Relaxed structures: I-42d AgGaS2(101) on I-42d AgAlS2(101)

1 cell of AgGaS2(101) on 1 of AgAlS2(101), with [010] along [010]; the film is strained by −0.4% and −0.5% in the plane and +0.5% along its normal. The learned potential PET-MAD placed the film on the substrate, for up to three pairs of terminations. DFT then relaxed up to 6 Å on each side of the interface, with the rest of the substrate held and the rest of the film rigid, and the same atoms of each slab alone.

The interface (18 Ag, 8 Al, 10 Ga and 36 S atoms), relaxed in r2SCAN+rVV10:
72
Lattice="5.7075 0 0 2.8537 5.8781 0 0 0 57.6" pbc="T T F"
S 2.004 2.576 6.855
Ag 5.906 1.154 7.332
Ag 6.006 3.887 8.113
S 4.156 0.287 8.661
Al 2.778 2.108 8.873
S 4.008 3.885 9.599
Al 2.858 5.718 10.251
S 1.434 1.535 10.637
Ag 5.686 3.453 11.474
S 7.386 5.259 12.109
Ag 2.854 1.197 12.733
S 4.281 3.135 13.576
Al 2.854 4.829 13.98
S 1.175 0.767 14.604
Al 5.707 2.583 15.228
S 7.134 4.276 15.631
Ag 2.854 0.336 16.475
S 4.532 2.152 17.099
Ag 2.854 3.968 17.722
S 1.427 0.028 18.566
Al 5.707 1.722 18.97
S 6.883 3.538 19.593
Al 5.707 5.353 20.217
S 4.28 1.174 20.622
Ag 2.858 3.112 21.462
S 4.53 4.935 22.09
Ag 5.711 0.881 22.704
S 1.433 2.816 23.555
Al 5.714 4.515 23.96
S 4.038 0.452 24.584
Al 2.864 2.27 25.211
S 4.283 3.972 25.609
Ag 5.721 0.032 26.458
S 1.663 1.87 27.072
Ag 5.707 3.688 27.699
S 7.14 5.611 28.528
Ga 2.86 1.452 28.967
S 4.077 3.27 29.595
Ga 2.86 5.089 30.226
S 1.431 0.932 30.659
Ag 5.71 2.857 31.489
S 7.355 4.689 32.11
Ag 2.847 0.629 32.735
S 4.286 2.546 33.562
Ga 2.853 4.261 33.997
S 1.22 0.199 34.629
Ga 5.707 2.015 35.26
S 7.139 3.731 35.695
Ag 5.701 5.648 36.523
S 4.502 1.587 37.147
Ag 2.847 3.406 37.772
S 4.286 5.322 38.599
Ga 5.707 1.16 39.034
S 6.927 2.976 39.666
Ga 5.707 4.792 40.297
S 4.286 0.629 40.732
Ag 2.847 2.546 41.56
S 4.502 4.364 42.184
Ag 5.701 0.304 42.809
S 1.432 2.22 43.636
Ga 5.707 3.936 44.071
S 6.927 5.752 44.703
Ga 2.853 1.69 45.334
S 4.286 3.406 45.769
Ag 2.857 5.338 46.633
S 1.674 1.27 47.227
Ag 5.567 2.92 47.893
S 7.018 4.912 48.61
Ga 2.852 0.879 49.172
Ga 3.196 4.568 49.737
S 4.137 2.574 49.951
S 1.346 0.34 50.745

The strained slab of I-42d AgGaS2(101) alone (10 Ag, 10 Ga and 20 S atoms), relaxed in r2SCAN+rVV10:
40
Lattice="5.7075 0 0 2.8537 5.8781 0 0 0 38.4" pbc="T T F"
S 2.006 1.99 7.228
Ag 5.894 0.585 7.692
Ag 5.987 3.308 8.463
S 7.025 5.558 9.021
Ga 2.782 1.522 9.274
S 4.051 3.295 10.012
Ga 2.865 5.135 10.669
S 1.443 0.971 11.077
Ag 5.686 2.872 11.903
S 7.355 4.689 12.537
Ag 2.847 0.629 13.161
S 4.286 2.546 13.988
Ga 2.853 4.261 14.423
S 1.22 0.199 15.055
Ga 5.707 2.015 15.687
S 7.139 3.731 16.122
Ag 5.701 5.648 16.949
S 4.502 1.587 17.573
Ag 2.847 3.406 18.198
S 4.286 5.322 19.025
Ga 5.707 1.16 19.46
S 6.927 2.976 20.092
Ga 5.707 4.792 20.724
S 4.286 0.629 21.159
Ag 2.847 2.546 21.986
S 4.502 4.364 22.61
Ag 5.701 0.304 23.235
S 1.432 2.22 24.062
Ga 5.707 3.936 24.497
S 6.927 5.752 25.129
Ga 2.853 1.69 25.76
S 4.286 3.406 26.195
Ag 2.857 5.338 27.059
S 1.674 1.27 27.653
Ag 5.567 2.92 28.32
S 7.018 4.912 29.037
Ga 2.852 0.879 29.598
Ga 3.196 4.568 30.163
S 4.137 2.574 30.377
S 1.346 0.34 31.172

The interface (18 Ag, 8 Al, 10 Ga and 36 S atoms), relaxed in r2SCAN+rVV10:
72
Lattice="5.7075 0 0 2.8537 5.8781 0 0 0 57.6" pbc="T T F"
S 4.214 0.353 6.85
S 4.085 3.973 7.651
Al 3.216 1.971 7.865
Al 2.831 5.673 8.4
S 1.316 1.601 8.921
Ag 5.572 3.585 9.661
S 7.398 5.254 10.329
Ag 2.859 1.194 10.909
S 4.281 3.135 11.799
Al 2.854 4.829 12.202
S 1.175 0.767 12.826
Al 5.707 2.583 13.45
S 7.134 4.276 13.854
Ag 2.854 0.336 14.697
S 4.532 2.152 15.321
Ag 2.854 3.968 15.945
S 1.427 0.028 16.788
Al 5.707 1.722 17.192
S 6.883 3.538 17.816
Al 5.707 5.353 18.439
S 4.281 1.169 18.843
Ag 2.854 3.107 19.687
S 4.532 4.923 20.311
Ag 5.694 0.847 20.932
S 1.422 2.785 21.774
Al 5.707 4.483 22.181
S 4.029 0.419 22.813
Al 2.85 2.236 23.429
S 4.268 3.941 23.823
Ag 8.557 5.874 24.696
S 1.65 1.829 25.288
Ag 5.664 3.619 25.918
S 7.108 5.54 26.745
Ga 2.835 1.387 27.186
S 4.051 3.2 27.823
Ga 2.825 5.015 28.443
S 1.397 0.862 28.87
Ag 5.675 2.775 29.724
S 7.321 4.607 30.33
Ag 2.807 0.549 30.944
S 4.246 2.468 31.789
Ga 2.822 4.193 32.218
S 1.188 0.131 32.849
Ga 5.676 1.947 33.481
S 7.108 3.663 33.916
Ag 5.67 5.579 34.743
S 4.47 1.519 35.368
Ag 2.816 3.337 35.992
S 4.254 5.254 36.819
Ga 5.676 1.091 37.254
S 6.896 2.907 37.886
Ga 5.676 4.723 38.518
S 4.254 0.561 38.953
Ag 2.816 2.478 39.78
S 4.47 4.295 40.404
Ag 5.67 0.236 41.029
S 1.401 2.152 41.856
Ga 5.676 3.868 42.291
S 6.896 5.684 42.923
Ga 2.822 1.622 43.555
S 4.254 3.337 43.99
Ag 2.816 5.254 44.817
S 1.617 1.194 45.441
Ag 5.655 3.007 46.076
S 7.118 4.909 46.901
Ga 2.832 0.747 47.31
S 4.019 2.586 47.969
Ga 2.749 4.359 48.704
S 1.288 0.323 48.961
Ag 5.957 2.573 49.517
Ag 5.871 5.304 50.286
S 1.974 3.892 50.75

The strained slab of I-42d AgGaS2(101) alone (10 Ag, 10 Ga and 20 S atoms), relaxed in r2SCAN+rVV10:
40
Lattice="5.7075 0 0 2.8537 5.8781 0 0 0 38.4" pbc="T T F"
S 7.016 5.528 7.228
S 4.106 3.301 8.033
Ga 3.166 1.305 8.234
Ga 2.816 4.997 8.801
S 1.276 0.964 9.354
Ag 5.53 2.946 10.096
S 7.347 4.606 10.747
Ag 2.814 0.53 11.336
S 4.238 2.464 12.21
Ga 2.822 4.193 12.64
S 1.188 0.131 13.271
Ga 5.676 1.947 13.903
S 7.108 3.663 14.338
Ag 5.67 5.579 15.165
S 4.47 1.519 15.79
Ag 2.816 3.337 16.414
S 4.254 5.254 17.242
Ga 5.676 1.091 17.677
S 6.896 2.907 18.308
Ga 5.676 4.723 18.94
S 4.254 0.561 19.375
Ag 2.816 2.478 20.202
S 4.47 4.295 20.827
Ag 5.67 0.236 21.451
S 1.401 2.152 22.279
Ga 5.676 3.868 22.713
S 6.896 5.684 23.345
Ga 2.822 1.622 23.977
S 4.254 3.337 24.412
Ag 2.816 5.254 25.239
S 1.617 1.194 25.864
Ag 5.655 3.007 26.498
S 7.118 4.909 27.323
Ga 2.832 0.747 27.733
S 4.019 2.586 28.391
Ga 2.749 4.359 29.126
S 1.288 0.323 29.383
Ag 5.957 2.573 29.939
Ag 5.871 5.304 30.708
S 1.974 3.892 31.172

The interface (18 Ag, 8 Al, 10 Ga and 36 S atoms), relaxed in r2SCAN+rVV10:
72
Lattice="5.7075 0 0 2.8537 5.8781 0 0 0 57.6" pbc="T T F"
S 2.004 2.576 6.792
Ag 5.906 1.154 7.269
Ag 6.006 3.887 8.05
S 4.156 0.287 8.598
Al 2.778 2.108 8.81
S 4.008 3.885 9.536
Al 2.858 5.718 10.188
S 1.434 1.535 10.574
Ag 5.686 3.453 11.411
S 7.386 5.259 12.046
Ag 2.854 1.197 12.67
S 4.281 3.135 13.513
Al 2.854 4.829 13.917
S 1.175 0.767 14.541
Al 5.707 2.583 15.165
S 7.134 4.276 15.568
Ag 2.854 0.336 16.412
S 4.532 2.152 17.036
Ag 2.854 3.968 17.659
S 1.427 0.028 18.503
Al 5.707 1.722 18.907
S 6.883 3.538 19.531
Al 5.707 5.353 20.154
S 4.299 1.153 20.564
Ag 2.915 3.12 21.335
S 4.52 4.956 22.035
Ag 5.687 0.899 22.703
S 1.461 2.851 23.422
Al 5.745 4.539 23.877
S 4.073 0.416 24.57
Al 2.826 2.184 25.067
S 4.287 3.911 25.562
S 1.448 1.603 26.814
Ga 5.689 3.35 27.334
S 6.994 5.118 27.807
Ga 2.922 0.987 28.527
S 4.335 2.706 29.028
Ag 2.818 4.628 29.714
S 1.664 0.56 30.377
Ag 5.795 2.4 31.083
S 7.174 4.36 31.849
Ga 2.871 0.181 32.281
S 4.091 1.997 32.913
Ga 2.871 3.813 33.545
S 4.303 5.529 33.98
Ag 5.719 1.567 34.807
S 1.666 3.385 35.431
Ag 5.719 5.203 36.056
S 4.303 1.242 36.883
Ga 2.871 2.958 37.318
S 4.091 4.773 37.95
Ga 5.725 0.711 38.581
S 1.45 2.427 39.016
Ag 5.719 4.343 39.844
S 4.519 0.283 40.468
Ag 2.865 2.102 41.093
S 4.303 4.018 41.92
Ga 2.871 5.734 42.355
S 1.238 1.672 42.987
Ga 5.725 3.488 43.618
S 7.157 5.204 44.053
Ag 2.865 1.242 44.881
S 4.519 3.06 45.505
Ag 2.85 4.873 46.14
S 1.46 0.897 46.965
Ga 5.735 2.613 47.374
S 6.922 4.452 48.033
Ga 2.798 0.347 48.768
S 4.191 2.188 49.025
Ag 3.152 4.439 49.581
Ag 5.92 1.292 50.35
S 4.877 5.758 50.814
